Relaxed point defects in CdHg2S4Na2 (Pbcn)

Each is one defect in a periodic cell, named by the atoms that it adds and removes. Nearby atoms may have rearranged, and its site needn't be the most stable one. Unless it was free, the lattice is the bulk crystal's, which may come from another functional.

One S vacancy (Cd8Hg16Na16S31, charge +2), loosely relaxed in r2SCAN+rVV10:
71
Lattice="9.6735 -6.6428 0 9.6735 6.6428 0 0 0 12.7511" pbc="T T T"
Na 6.132 1.5 0.041
Na 8.488 4.725 0.005
Na 8.387 -1.594 0.077
S 1.273 -0.739 1.446
S 10.815 -0.406 1.417
S 13.323 2.646 1.536
S 13.245 -4.005 1.583
Hg 11.1 -2.806 1.666
S 6.121 -0.875 1.75
S 15.836 -0.817 1.715
S 8.806 -4.017 1.774
S 8.361 2.484 1.751
Cd 9.279 -6.208 2.874
Hg 3.196 0.733 3.019
Hg 12.816 0.729 2.963
Hg 11.184 4.016 2.951
Cd 4.771 -2.487 3.262
Cd 14.483 -2.463 3.26
Cd 9.587 0.797 3.29
Hg 6.323 0.828 3.416
Hg 15.853 0.829 3.443
Hg 8.108 4.07 3.542
Hg 8.179 -2.527 3.589
S 13.201 -0.861 4.743
S 3.488 -0.831 4.787
S 10.929 2.46 4.758
S 6.129 -3.937 4.908
S 6.024 2.652 4.938
S 8.489 -0.665 5.046
S 18.183 -0.633 4.951
Na 10.916 -1.569 6.296
Na 13.293 1.564 6.299
Na 10.856 4.863 6.311
Na 15.611 -1.551 6.502
Na 3.865 1.374 6.497
Na 8.496 1.801 6.511
Na 6.111 -1.559 6.581
Na 8.334 -5.024 6.698
S 1.242 0.757 7.815
S 13.325 4.045 7.843
S 13.254 -2.668 7.876
S 10.897 0.711 7.896
S 15.7 0.837 8.033
S 8.376 4.242 8.002
S 8.484 -2.486 8.085
S 6.172 0.878 8.085
Hg 12.994 -0.737 9.313
Hg 11.236 -4.052 9.353
Hg 3.339 -0.782 9.391
Hg 11.228 2.591 9.363
Cd 9.675 5.886 9.505
Cd 9.726 -0.798 9.627
Cd 4.855 2.532 9.598
Cd 14.533 2.556 9.553
Hg 8.154 2.561 9.707
Hg 6.421 -0.776 9.818
Hg 16.047 -0.797 9.772
Hg 8.172 -4.087 9.856
S 3.663 0.836 11.138
S 13.23 0.906 11.07
S 10.959 4.265 11.069
S 10.949 -2.5 11.194
S 6.101 -2.651 11.306
S 18.073 0.636 11.295
S 8.491 0.753 11.262
S 6.056 4.007 11.308
Na 10.89 -5.25 12.324
Na 13.432 -1.469 12.539
Na 3.724 -1.634 12.63
Na 10.896 1.847 12.594
Na 15.581 1.479 12.743

One S vacancy (Cd8Hg16Na16S31, charge -2), relaxed in r2SCAN+rVV10:
71
Lattice="9.6735 -6.6428 0 9.6735 6.6428 0 0 0 12.7511" pbc="T T T"
Na 10.879 -4.918 0.018
Na 3.691 -1.468 0.065
Na 6.195 1.485 0.097
Na 10.957 1.898 0.071
Na 15.547 1.572 0.23
Na 8.437 4.982 0.205
S 3.908 2.508 1.419
S 1.153 -0.662 1.543
S 13.342 2.849 1.525
S 8.235 -4.243 1.622
S 6.254 -0.836 1.653
S 15.694 -0.837 1.676
S 8.459 2.516 1.659
Hg 11.037 -2.299 1.885
Hg 12.208 0.409 2.6
Hg 11.39 4.053 2.988
Hg 3.051 0.983 3.137
Cd 9.509 -5.809 3.201
Cd 4.967 -2.454 3.206
Cd 14.352 -2.524 3.214
Hg 8.348 -2.542 3.334
Cd 9.664 0.977 3.323
Hg 6.28 0.829 3.356
Hg 8.132 4.164 3.394
Hg 15.624 0.759 3.511
S 10.934 -4.231 4.631
S 3.638 -0.813 4.741
S 13.522 -0.738 4.778
S 6.108 -3.936 4.949
S 8.618 -0.719 4.888
S 18.018 -0.657 4.939
S 6.046 2.621 4.915
S 10.824 2.673 4.926
Na 11.149 -1.747 5.847
Na 13.259 1.702 6.078
Na 10.849 5.101 6.18
Na 8.655 -4.806 6.35
Na 3.552 1.574 6.269
Na 6.015 -1.536 6.423
Na 15.667 -1.54 6.456
Na 8.478 1.805 6.464
S 13.314 -2.696 7.93
S 10.94 0.627 7.864
S 1.218 0.654 7.942
S 13.331 3.971 7.911
S 8.397 -2.495 8.027
S 6.166 0.832 8.055
S 15.801 0.837 8.09
S 8.373 4.144 8.096
Hg 11.227 -4.122 9.427
Hg 3.311 -0.84 9.429
Hg 12.981 -0.81 9.397
Hg 11.23 2.506 9.351
Cd 9.71 -0.873 9.523
Cd 4.875 2.454 9.594
Cd 14.492 2.451 9.615
Cd 9.673 5.79 9.608
Hg 8.119 -4.185 9.712
Hg 6.404 -0.857 9.745
Hg 16.065 -0.854 9.782
Hg 8.193 2.471 9.825
S 3.578 0.84 11.127
S 10.967 4.148 11.102
S 10.944 -2.471 11.157
S 13.221 0.809 11.174
S 6.034 -2.664 11.281
S 8.57 0.601 11.31
S 18.134 0.663 11.284
S 6.107 3.933 11.298
Na 8.389 -1.981 12.74
Na 13.489 -1.694 12.668

One S vacancy (Cd8Hg16Na16S31, charge +1, atomic moments summing to 0.6 μB), relaxed in r2SCAN+rVV10:
71
Lattice="9.6735 -6.6428 0 9.6735 6.6428 0 0 0 12.7511" pbc="T T T"
Na 8.507 4.792 0.016
Na 8.526 -1.707 0.06
Na 6.09 1.524 0.075
Na 15.661 1.553 0.06
S 1.27 -0.731 1.403
S 13.267 -3.991 1.502
S 10.86 -0.642 1.496
S 13.322 2.647 1.51
S 8.439 -4.126 1.621
S 6.134 -0.871 1.691
S 15.843 -0.809 1.686
S 8.372 2.496 1.711
Cd 9.331 -6.101 2.829
Hg 12.84 0.707 2.903
Hg 11.216 4.058 2.939
Hg 11.273 -2.721 3.032
Hg 3.246 0.792 2.976
Cd 4.82 -2.478 3.226
Cd 14.568 -2.496 3.167
Cd 9.638 0.795 3.2
Hg 8.256 -2.528 3.403
Hg 6.358 0.802 3.392
Hg 15.88 0.852 3.41
Hg 8.151 4.112 3.491
S 13.202 -0.909 4.689
S 3.498 -0.795 4.735
S 10.933 2.462 4.717
S 6.016 -3.971 4.937
S 8.464 -0.703 4.939
S 18.253 -0.604 4.906
S 6.064 2.655 4.906
Na 10.88 -1.659 6.296
Na 13.287 1.55 6.264
Na 10.891 4.873 6.292
Na 6.099 -1.556 6.517
Na 15.651 -1.568 6.511
Na 3.854 1.418 6.46
Na 8.514 1.787 6.465
Na 8.282 -4.965 6.612
S 10.892 0.693 7.85
S 1.211 0.757 7.768
S 13.33 4.037 7.842
S 13.296 -2.659 7.861
S 8.421 -2.477 8.031
S 8.39 4.224 8.005
S 15.72 0.825 8.067
S 6.163 0.883 8.077
Hg 11.206 -4.086 9.336
Hg 3.318 -0.799 9.391
Hg 12.984 -0.791 9.36
Hg 11.213 2.539 9.356
Cd 9.7 5.876 9.501
Cd 9.678 -0.792 9.559
Cd 4.841 2.528 9.608
Cd 14.504 2.535 9.566
Hg 8.144 2.57 9.733
Hg 8.148 -4.087 9.805
Hg 6.393 -0.779 9.804
Hg 16.05 -0.788 9.829
S 10.938 -2.457 11.089
S 3.566 0.86 11.111
S 13.224 0.873 11.088
S 10.957 4.213 11.056
S 6.072 -2.645 11.29
S 8.472 0.724 11.256
S 18.145 0.667 11.266
S 6.034 4.001 11.332
Na 10.878 -4.882 12.594
Na 3.684 -1.6 12.629
Na 13.264 -1.526 12.647
Na 10.875 1.756 12.656

One S vacancy (Cd8Hg16Na16S31, charge -1, atomic moments summing to 0.6 μB), relaxed in r2SCAN+rVV10:
71
Lattice="9.6735 -6.6428 0 9.6735 6.6428 0 0 0 12.7511" pbc="T T T"
Na 10.877 -4.869 0.017
Na 3.633 -1.562 0.014
Na 10.905 1.869 0.001
Na 6.084 1.481 0.093
Na 8.486 4.923 0.149
Na 15.633 1.558 0.182
S 13.431 -4.047 1.431
S 1.183 -0.684 1.514
S 13.295 2.671 1.544
S 8.352 -4.189 1.581
S 6.132 -0.878 1.655
S 15.765 -0.864 1.679
S 8.45 2.438 1.654
Hg 11.114 -2.155 2.237
Hg 12.347 0.486 2.709
Hg 11.278 4.113 3.033
Hg 3.104 0.953 3.113
Cd 9.565 -5.8 3.179
Cd 4.861 -2.51 3.21
Cd 14.401 -2.52 3.216
Hg 8.277 -2.549 3.345
Cd 9.644 0.903 3.307
Hg 6.26 0.78 3.367
Hg 8.125 4.124 3.368
Hg 15.75 0.758 3.473
S 10.946 -4.112 4.544
S 3.58 -0.821 4.736
S 13.503 -0.724 4.755
S 6.125 -3.944 4.912
S 8.543 -0.717 4.898
S 18.091 -0.677 4.897
S 6.054 2.615 4.891
S 10.905 2.572 4.862
Na 11.125 -1.704 5.975
Na 13.337 1.664 6.152
Na 3.543 1.612 6.261
Na 10.849 4.987 6.264
Na 8.67 -4.794 6.353
Na 6.007 -1.535 6.444
Na 15.709 -1.542 6.455
Na 8.494 1.777 6.476
S 13.318 -2.677 7.915
S 10.931 0.632 7.858
S 1.228 0.699 7.928
S 13.313 3.984 7.894
S 8.394 -2.484 8.04
S 6.161 0.839 8.054
S 15.808 0.845 8.069
S 8.403 4.15 8.069
Hg 11.221 2.508 9.343
Hg 3.314 -0.822 9.417
Hg 12.98 -0.804 9.39
Hg 11.23 -4.112 9.471
Cd 9.704 -0.857 9.538
Cd 4.863 2.46 9.587
Cd 14.49 2.456 9.595
Cd 9.677 5.814 9.587
Hg 8.128 -4.181 9.717
Hg 6.394 -0.851 9.75
Hg 16.063 -0.841 9.771
Hg 8.176 2.48 9.803
S 3.568 0.845 11.131
S 10.962 4.155 11.089
S 10.946 -2.437 11.19
S 13.226 0.815 11.161
S 5.999 -2.662 11.282
S 8.538 0.619 11.304
S 18.139 0.666 11.285
S 6.116 3.941 11.282
Na 13.503 -1.655 12.64
Na 8.346 -1.914 12.726

One Hg vacancy (Cd8Hg15Na16S32, charge -2), relaxed in r2SCAN+rVV10:
71
Lattice="9.6735 -6.6428 0 9.6735 6.6428 0 0 0 12.7511" pbc="T T T"
Na 13.228 -1.529 0.028
Na 10.793 -4.769 0.068
Na 15.768 1.596 0.137
Na 8.465 4.93 0.132
Na 8.428 -1.737 0.23
Na 6.011 1.577 0.167
S 13.341 -3.984 1.399
S 1.206 -0.696 1.456
S 13.319 2.609 1.535
S 6.071 -0.86 1.565
S 10.861 -0.661 1.572
S 8.384 2.523 1.618
S 8.453 -4.154 1.672
S 15.764 -0.807 1.709
Hg 12.901 0.667 2.965
Hg 3.277 0.925 3.005
Hg 11.278 4.146 3.003
Cd 9.665 -5.838 3.184
Cd 5.026 -2.52 3.173
Hg 9.702 -2.452 3.178
Cd 14.323 -2.516 3.198
Cd 9.67 0.922 3.187
Hg 6.442 0.663 3.411
Hg 16.068 0.929 3.364
Hg 8.065 4.14 3.376
S 10.892 -4.161 4.706
S 3.584 -0.81 4.663
S 13.271 -0.862 4.807
S 8.484 -0.662 4.796
S 10.964 2.521 4.753
S 6.028 2.611 4.836
S 18.146 -0.699 4.919
S 6.002 -3.988 4.978
Na 10.909 -1.735 6.142
Na 3.583 1.594 6.237
Na 13.336 1.572 6.213
Na 10.887 4.925 6.239
Na 8.552 -4.767 6.3
Na 6.117 -1.528 6.341
Na 15.701 -1.55 6.389
Na 8.515 1.688 6.389
S 13.309 3.985 7.848
S 13.312 -2.681 7.888
S 1.22 0.65 7.888
S 10.915 0.648 7.871
S 8.407 -2.463 8.004
S 6.108 0.836 8.018
S 15.802 0.828 8.031
S 8.4 4.14 8.005
Hg 11.215 -4.151 9.411
Hg 3.299 -0.826 9.372
Hg 12.978 -0.836 9.4
Hg 11.216 2.498 9.377
Cd 14.5 2.468 9.545
Cd 9.673 -0.843 9.556
Cd 4.846 2.469 9.589
Cd 9.673 5.776 9.554
Hg 8.133 -4.15 9.698
Hg 6.369 -0.837 9.732
Hg 8.132 2.496 9.736
Hg 16.048 -0.828 9.761
S 10.938 -2.466 11.107
S 3.538 0.831 11.101
S 13.236 0.836 11.116
S 10.945 4.143 11.108
S 6.04 -2.682 11.241
S 8.436 0.648 11.244
S 18.13 0.651 11.221
S 6.04 3.983 11.284
Na 3.648 -1.547 12.742
Na 10.826 1.7 12.734

One Hg vacancy (Cd8Hg15Na16S32, charge -1, atomic moments summing to 0.7 μB), relaxed in r2SCAN+rVV10:
71
Lattice="9.6735 -6.6428 0 9.6735 6.6428 0 0 0 12.7511" pbc="T T T"
Na 10.888 -4.789 0.019
Na 5.994 1.558 0.136
Na 15.718 1.558 0.118
Na 8.481 4.896 0.1
Na 8.43 -1.737 0.151
S 13.349 -3.977 1.417
S 1.222 -0.715 1.447
S 13.314 2.591 1.538
S 6.088 -0.882 1.571
S 10.837 -0.664 1.589
S 8.365 2.516 1.613
S 8.64 -4.137 1.664
S 15.799 -0.802 1.711
Hg 12.917 0.696 3.013
Hg 3.294 0.896 2.97
Hg 11.276 4.136 3.012
Cd 9.667 -5.931 3.181
Cd 4.994 -2.51 3.175
Cd 14.355 -2.508 3.198
Hg 9.7 -2.377 3.176
Cd 9.672 0.967 3.187
Hg 6.428 0.691 3.365
Hg 16.053 0.899 3.4
Hg 8.068 4.133 3.367
S 10.704 -4.139 4.699
S 3.551 -0.803 4.661
S 13.256 -0.882 4.803
S 8.507 -0.669 4.773
S 10.982 2.514 4.763
S 6.032 2.591 4.837
S 18.132 -0.716 4.927
S 5.996 -3.981 4.96
Na 10.91 -1.741 6.218
Na 13.353 1.552 6.247
Na 8.46 -4.787 6.346
Na 3.632 1.554 6.26
Na 10.867 4.897 6.27
Na 15.708 -1.566 6.416
Na 6.112 -1.541 6.376
Na 8.52 1.701 6.409
S 13.316 3.989 7.844
S 13.313 -2.681 7.864
S 1.22 0.679 7.861
S 10.914 0.657 7.863
S 8.404 -2.451 8.012
S 6.117 0.832 8.029
S 15.805 0.838 8.042
S 8.401 4.157 8.016
Hg 11.212 -4.136 9.403
Hg 3.302 -0.817 9.361
Hg 12.974 -0.831 9.375
Hg 11.212 2.508 9.37
Cd 9.671 -0.823 9.556
Cd 4.846 2.478 9.579
Cd 14.497 2.478 9.556
Cd 9.672 5.807 9.555
Hg 8.132 -4.136 9.708
Hg 8.131 2.506 9.741
Hg 6.372 -0.83 9.759
Hg 16.044 -0.817 9.773
S 10.939 -2.452 11.1
S 3.539 0.838 11.092
S 13.227 0.832 11.106
S 10.942 4.159 11.095
S 6.037 -2.684 11.266
S 8.436 0.661 11.252
S 18.128 0.68 11.253
S 6.032 3.987 11.288
Na 3.643 -1.567 12.711
Na 13.232 -1.542 12.75
Na 10.826 1.716 12.713

One Cd vacancy (Cd7Hg16Na16S32, charge -2), relaxed in r2SCAN+rVV10:
71
Lattice="9.6735 -6.6428 0 9.6735 6.6428 0 0 0 12.7511" pbc="T T T"
Na 10.775 -4.841 0.123
Na 8.426 -1.738 0.145
Na 5.972 1.622 0.176
Na 15.736 1.578 0.165
Na 8.447 4.963 0.205
S 1.339 -0.744 1.388
S 13.349 2.616 1.438
S 13.291 -3.996 1.546
S 10.863 -0.656 1.473
S 8.372 -4.13 1.647
S 6.05 -0.809 1.631
S 15.729 -0.831 1.638
S 8.4 2.498 1.656
Hg 11.206 -2.492 2.994
Hg 13.306 0.798 2.984
Hg 11.196 4.121 2.96
Hg 2.556 0.814 3.083
Cd 4.822 -2.501 3.177
Cd 14.529 -2.5 3.194
Cd 9.673 0.83 3.188
Hg 16.789 0.81 3.287
Hg 8.144 -2.494 3.381
Hg 6.036 0.794 3.397
Hg 8.151 4.118 3.415
S 10.982 -4.129 4.734
S 3.623 -0.829 4.73
S 13.303 -0.808 4.745
S 10.949 2.499 4.72
S 6.058 -3.999 4.824
S 8.488 -0.658 4.904
S 6 2.618 4.939
S 18.012 -0.748 4.99
Na 8.578 -4.843 6.234
Na 10.929 -1.734 6.227
Na 3.617 1.576 6.214
Na 13.376 1.621 6.207
Na 10.909 4.965 6.167
Na 6.026 -1.616 6.385
Na 15.663 -1.495 6.403
Na 8.479 1.779 6.407
S 10.878 0.638 7.843
S 13.302 -2.655 7.87
S 1.212 0.655 7.869
S 13.307 3.957 7.888
S 8.412 -2.494 7.993
S 6.126 0.815 8.007
S 8.377 4.14 8.04
S 15.8 0.862 8.054
Hg 11.204 2.497 9.333
Hg 11.211 -4.171 9.423
Hg 3.302 -0.832 9.388
Hg 12.967 -0.843 9.411
Cd 4.855 2.463 9.53
Cd 9.672 -0.86 9.554
Cd 14.491 2.464 9.608
Cd 9.674 5.781 9.555
Hg 8.134 -4.175 9.686
Hg 6.379 -0.842 9.728
Hg 16.045 -0.833 9.748
Hg 8.146 2.499 9.783
S 10.932 -2.491 11.117
S 13.217 0.817 11.129
S 3.54 0.863 11.081
S 10.968 4.139 11.075
S 18.14 0.656 11.244
S 6.045 3.954 11.246
S 6.047 -2.657 11.267
S 8.472 0.639 11.271
Na 13.323 -1.608 12.748
Na 3.69 -1.497 12.731
Na 10.867 1.782 12.718

One Cd vacancy (Cd7Hg16Na16S32, charge -1, atomic moments summing to 0.7 μB), relaxed in r2SCAN+rVV10:
71
Lattice="9.6735 -6.6428 0 9.6735 6.6428 0 0 0 12.7511" pbc="T T T"
Na 10.773 -4.877 0.05
Na 8.432 -1.735 0.12
Na 15.7 1.549 0.116
Na 6.003 1.6 0.137
Na 8.468 4.907 0.141
S 1.458 -0.735 1.393
S 13.349 2.604 1.437
S 10.853 -0.665 1.475
S 13.289 -3.977 1.569
S 6.073 -0.809 1.633
S 8.329 -4.151 1.657
S 15.803 -0.858 1.664
S 8.415 2.493 1.655
Hg 11.215 -2.477 3.008
Hg 13.263 0.811 3
Hg 11.199 4.123 2.978
Cd 4.808 -2.484 3.142
Hg 2.572 0.847 3.084
Cd 14.54 -2.486 3.227
Cd 9.674 0.827 3.19
Hg 16.771 0.844 3.288
Hg 8.142 -2.478 3.365
Hg 6.082 0.807 3.378
Hg 8.147 4.119 3.401
S 11.033 -4.151 4.719
S 3.541 -0.86 4.705
S 13.28 -0.809 4.742
S 10.932 2.496 4.722
S 6.059 -3.973 4.801
S 8.499 -0.669 4.903
S 5.996 2.602 4.939
S 17.898 -0.736 4.987
Na 10.927 -1.733 6.249
Na 13.348 1.599 6.241
Na 10.882 4.91 6.233
Na 8.582 -4.864 6.309
Na 3.654 1.54 6.266
Na 6.061 -1.622 6.415
Na 15.611 -1.528 6.449
Na 8.479 1.771 6.419
S 13.283 -2.657 7.871
S 1.219 0.656 7.857
S 10.884 0.659 7.853
S 13.296 3.974 7.888
S 8.429 -2.493 7.993
S 6.12 0.824 8.007
S 15.799 0.873 8.042
S 8.384 4.167 8.022
Hg 11.208 -4.155 9.401
Hg 3.3 -0.823 9.402
Hg 12.968 -0.835 9.409
Hg 11.204 2.51 9.36
Cd 4.849 2.474 9.54
Cd 9.673 -0.847 9.554
Cd 14.495 2.476 9.596
Cd 9.674 5.8 9.556
Hg 8.139 -4.157 9.708
Hg 6.379 -0.832 9.728
Hg 16.045 -0.821 9.737
Hg 8.144 2.513 9.758
S 10.92 -2.494 11.118
S 13.223 0.825 11.127
S 3.545 0.872 11.096
S 10.956 4.163 11.095
S 6.053 3.969 11.245
S 6.067 -2.657 11.261
S 8.467 0.658 11.26
S 18.132 0.656 11.256
Na 13.283 -1.619 12.716
Na 3.741 -1.531 12.683
Na 10.866 1.772 12.706

One interstitial S atom (Cd8Hg16Na16S33, charge -2), relaxed in r2SCAN+rVV10:
73
Lattice="9.6735 -6.6428 0 9.6735 6.6428 0 0 0 12.7511" pbc="T T T"
Na 8.698 -1.86 0.047
Na 8.432 5.107 0.241
Na 6.381 1.94 0.338
Na 15.754 1.912 0.355
S 5.183 -0.449 0.6
S 1.227 -0.604 1.449
S 13.263 -3.786 1.48
S 6.399 -1.869 1.494
S 13.147 2.629 1.515
S 10.801 -0.66 1.565
S 8.688 2.721 1.648
S 15.726 -0.739 1.668
S 8.543 -4.217 1.865
Hg 3.698 0.596 2.55
Hg 11.111 4.143 2.943
Hg 11.325 -2.582 3.005
Hg 12.885 0.797 3.023
Cd 9.924 -5.853 3.331
Cd 4.805 -2.668 3.33
Cd 14.531 -2.451 3.259
Cd 9.527 0.814 3.261
Hg 6.574 0.721 3.376
Hg 16.137 0.794 3.481
Hg 8.308 -2.508 3.585
Hg 7.996 3.98 3.656
S 3.617 -0.821 4.588
S 11.071 -4.155 4.833
S 13.193 -0.785 4.776
S 10.841 2.55 4.754
S 18.195 -0.587 4.943
S 6.01 -4.079 5.069
S 6.068 3.061 5.136
S 8.738 -0.76 5.162
Na 3.794 1.596 6.046
Na 13.183 1.597 6.245
Na 10.871 4.957 6.217
Na 6.084 -1.463 6.31
Na 8.532 -4.838 6.449
Na 10.994 -1.827 6.352
Na 8.369 1.823 6.435
Na 15.64 -1.345 6.517
S 1.167 0.696 7.83
S 10.816 0.695 7.796
S 13.212 4.029 7.781
S 13.257 -2.61 7.917
S 8.405 -2.473 8
S 6.036 0.894 8
S 15.799 0.872 8.069
S 8.327 4.216 8.054
Hg 3.228 -0.762 9.284
Hg 11.134 2.537 9.288
Hg 11.189 -4.111 9.372
Hg 12.927 -0.783 9.426
Cd 14.406 2.483 9.443
Cd 9.632 -0.801 9.505
Cd 9.607 5.889 9.532
Cd 4.805 2.522 9.592
Hg 6.303 -0.789 9.694
Hg 8.097 -4.079 9.772
Hg 16.026 -0.742 9.836
Hg 8.088 2.554 9.776
S 3.362 0.916 10.988
S 10.733 4.124 11.043
S 6.017 -2.738 11.057
S 10.907 -2.417 11.088
S 13.141 0.927 11.091
S 8.396 0.651 11.232
S 18.146 0.722 11.296
S 5.968 4.037 11.304
Na 3.231 -1.897 12.45
Na 10.878 -4.822 12.72
Na 13.301 -1.43 12.729
Na 10.775 1.708 12.675

One interstitial S atom (Cd8Hg16Na16S33, charge -1, atomic moments summing to 0.7 μB), relaxed in r2SCAN+rVV10:
73
Lattice="9.6735 -6.6428 0 9.6735 6.6428 0 0 0 12.7511" pbc="T T T"
Na 8.679 -1.846 0.055
Na 15.792 1.686 0.225
Na 8.48 4.979 0.167
Na 6.215 2.092 0.339
S 5.115 -0.298 0.534
S 13.218 -3.743 1.475
S 1.197 -0.664 1.454
S 10.861 -0.615 1.548
S 13.324 2.643 1.505
S 6.506 -1.313 1.686
S 15.792 -0.802 1.67
S 8.528 2.56 1.706
S 8.498 -4.181 1.791
Hg 3.584 0.631 2.522
Hg 11.33 -2.549 2.986
Hg 12.952 0.804 3
Hg 11.219 4.153 2.998
Cd 14.549 -2.462 3.246
Cd 9.841 -5.855 3.268
Cd 4.902 -2.601 3.262
Cd 9.613 0.811 3.272
Hg 16.116 0.79 3.445
Hg 8.123 4.08 3.545
Hg 8.354 -2.623 3.644
Hg 6.437 0.687 3.622
S 3.599 -0.811 4.551
S 10.94 2.513 4.745
S 10.951 -4.13 4.794
S 13.225 -0.805 4.756
S 18.185 -0.622 4.947
S 6.092 -4.038 4.997
S 6.078 2.897 5.044
S 8.614 -0.709 5.081
Na 3.665 1.609 6.1
Na 10.939 -1.787 6.339
Na 13.289 1.562 6.277
Na 10.879 4.907 6.26
Na 8.506 -4.856 6.503
Na 6.013 -1.526 6.467
Na 15.642 -1.475 6.518
Na 8.412 1.825 6.481
S 1.165 0.688 7.811
S 10.831 0.693 7.791
S 13.243 4.016 7.819
S 13.258 -2.624 7.886
S 8.372 -2.456 8.012
S 15.766 0.876 8.003
S 8.325 4.206 8.037
S 6.027 0.851 8.073
Hg 3.249 -0.76 9.293
Hg 11.15 2.523 9.304
Hg 11.174 -4.113 9.355
Hg 12.92 -0.789 9.397
Cd 9.621 -0.783 9.508
Cd 14.469 2.494 9.491
Cd 9.621 5.876 9.519
Cd 4.783 2.522 9.598
Hg 8.107 -4.069 9.782
Hg 16.022 -0.731 9.767
Hg 8.085 2.551 9.77
Hg 6.312 -0.764 9.852
S 3.316 0.924 10.991
S 10.737 4.121 11.049
S 10.9 -2.417 11.069
S 13.149 0.921 11.074
S 6.053 -2.756 11.187
S 8.401 0.67 11.249
S 18.124 0.695 11.274
S 5.972 4.075 11.261
Na 3.294 -1.967 12.423
Na 10.823 -4.837 12.702
Na 13.294 -1.421 12.691
Na 10.762 1.726 12.678

One interstitial Hg atom (Cd8Hg17Na16S32, charge +2), loosely relaxed in r2SCAN+rVV10:
73
Lattice="9.6735 -6.6428 0 9.6735 6.6428 0 0 0 12.7511" pbc="T T T"
Na 6.056 1.517 0.046
Na 15.663 1.533 0.034
Na 8.277 -1.585 0.109
Na 8.399 4.779 0.087
Hg 10.825 -3.451 0.697
S 13.236 -4.031 1.446
S 13.307 2.662 1.486
S 8.558 -4.157 1.603
S 15.788 -0.86 1.636
S 10.925 -0.718 1.606
S 6.099 -0.867 1.699
S 1.192 -0.681 1.653
S 8.378 2.461 1.686
Hg 3.226 0.797 3.038
Hg 13.005 0.87 3.043
Hg 11.199 4.067 3.07
Cd 4.775 -2.486 3.226
Cd 14.49 -2.49 3.155
Cd 9.607 0.837 3.225
Cd 9.688 -5.808 3.34
Hg 8.096 -2.538 3.395
Hg 16.051 0.743 3.399
Hg 6.316 0.811 3.397
Hg 8.136 4.109 3.421
Hg 11.213 -2.261 3.51
S 13.258 -0.832 4.74
S 6.16 -3.976 4.82
S 3.554 -0.845 4.774
S 10.974 2.393 4.764
S 10.927 -4.187 4.907
S 8.461 -0.696 4.92
S 18.076 -0.681 4.937
S 5.983 2.668 4.87
Na 3.682 1.543 6.321
Na 10.864 4.819 6.311
Na 13.332 1.536 6.353
Na 8.488 -4.882 6.531
Na 10.788 -1.781 6.538
Na 15.668 -1.592 6.492
Na 6.048 -1.532 6.46
Na 8.509 1.721 6.466
S 13.301 3.953 7.831
S 13.227 -2.648 7.902
S 1.234 0.628 7.911
S 10.902 0.708 7.934
S 15.78 0.847 8.001
S 6.153 0.853 8.014
S 8.357 4.109 7.968
S 8.468 -2.465 8.1
Hg 3.34 -0.805 9.292
Hg 12.987 -0.725 9.348
Hg 11.284 -4.153 9.381
Hg 11.252 2.587 9.423
Cd 4.898 2.524 9.524
Cd 14.559 2.51 9.546
Cd 9.559 5.755 9.46
Cd 9.627 -0.748 9.614
Hg 6.382 -0.807 9.736
Hg 16.012 -0.817 9.728
Hg 8.158 2.506 9.748
Hg 8.188 -4.134 9.797
S 11.07 -2.448 11.09
S 3.726 0.794 11.059
S 13.23 0.915 11.1
S 10.911 4.267 11.138
S 18.022 0.597 11.235
S 6.115 -2.657 11.258
S 8.507 0.729 11.337
S 6.046 3.991 11.264
Na 1.263 0.445 12.007
Na 3.822 -1.642 12.645
Na 13.49 -1.417 12.647
Na 10.867 1.832 12.719

One interstitial Hg atom (Cd8Hg17Na16S32, charge +1, atomic moments summing to 0.7 μB), relaxed in r2SCAN+rVV10:
73
Lattice="9.6735 -6.6428 0 9.6735 6.6428 0 0 0 12.7511" pbc="T T T"
Na 6.087 1.534 0.085
Na 15.639 1.536 0.082
Na 8.398 4.814 0.113
Na 8.315 -1.654 0.153
Hg 10.761 -3.684 0.591
S 13.466 -4.029 1.511
S 13.292 2.662 1.501
S 1.22 -0.674 1.629
S 10.889 -0.718 1.569
S 6.105 -0.862 1.725
S 15.788 -0.846 1.67
S 8.405 2.466 1.694
S 8.246 -4.186 1.776
Hg 3.287 0.805 3.024
Hg 12.997 0.826 3.021
Hg 11.21 4.068 3.051
Cd 14.55 -2.491 3.224
Cd 9.646 0.825 3.233
Cd 9.686 -5.781 3.272
Cd 4.792 -2.504 3.254
Hg 11.21 -2.368 3.333
Hg 6.349 0.834 3.409
Hg 16.044 0.791 3.422
Hg 8.152 4.125 3.422
Hg 8.067 -2.51 3.497
S 13.222 -0.856 4.736
S 3.543 -0.841 4.774
S 10.967 2.419 4.77
S 10.943 -4.188 4.863
S 6.02 -4.006 4.941
S 18.116 -0.665 4.931
S 6.072 2.66 4.938
S 8.493 -0.671 4.972
Na 13.329 1.535 6.33
Na 3.697 1.559 6.299
Na 10.857 4.846 6.29
Na 10.828 -1.767 6.45
Na 8.475 -4.881 6.495
Na 6.021 -1.547 6.475
Na 15.689 -1.541 6.467
Na 8.503 1.761 6.464
S 13.291 3.962 7.849
S 13.285 -2.632 7.859
S 1.239 0.635 7.907
S 10.903 0.736 7.893
S 6.157 0.843 8.024
S 15.785 0.853 8.017
S 8.357 4.123 7.98
S 8.448 -2.474 8.052
Hg 11.26 -4.105 9.325
Hg 3.351 -0.791 9.303
Hg 12.96 -0.742 9.353
Hg 11.243 2.585 9.414
Cd 9.627 -0.74 9.547
Cd 4.89 2.531 9.514
Cd 9.55 5.771 9.462
Cd 14.545 2.507 9.558
Hg 15.992 -0.801 9.749
Hg 8.175 -4.127 9.771
Hg 6.392 -0.797 9.769
Hg 8.145 2.517 9.762
S 11.075 -2.366 10.98
S 3.752 0.8 11.068
S 13.231 0.904 11.108
S 10.903 4.258 11.134
S 18.023 0.618 11.233
S 6.114 -2.664 11.269
S 8.5 0.705 11.316
S 6.044 3.992 11.267
Na 1.281 0.423 11.959
Na 3.818 -1.63 12.671
Na 13.434 -1.492 12.689
Na 10.87 1.816 12.71
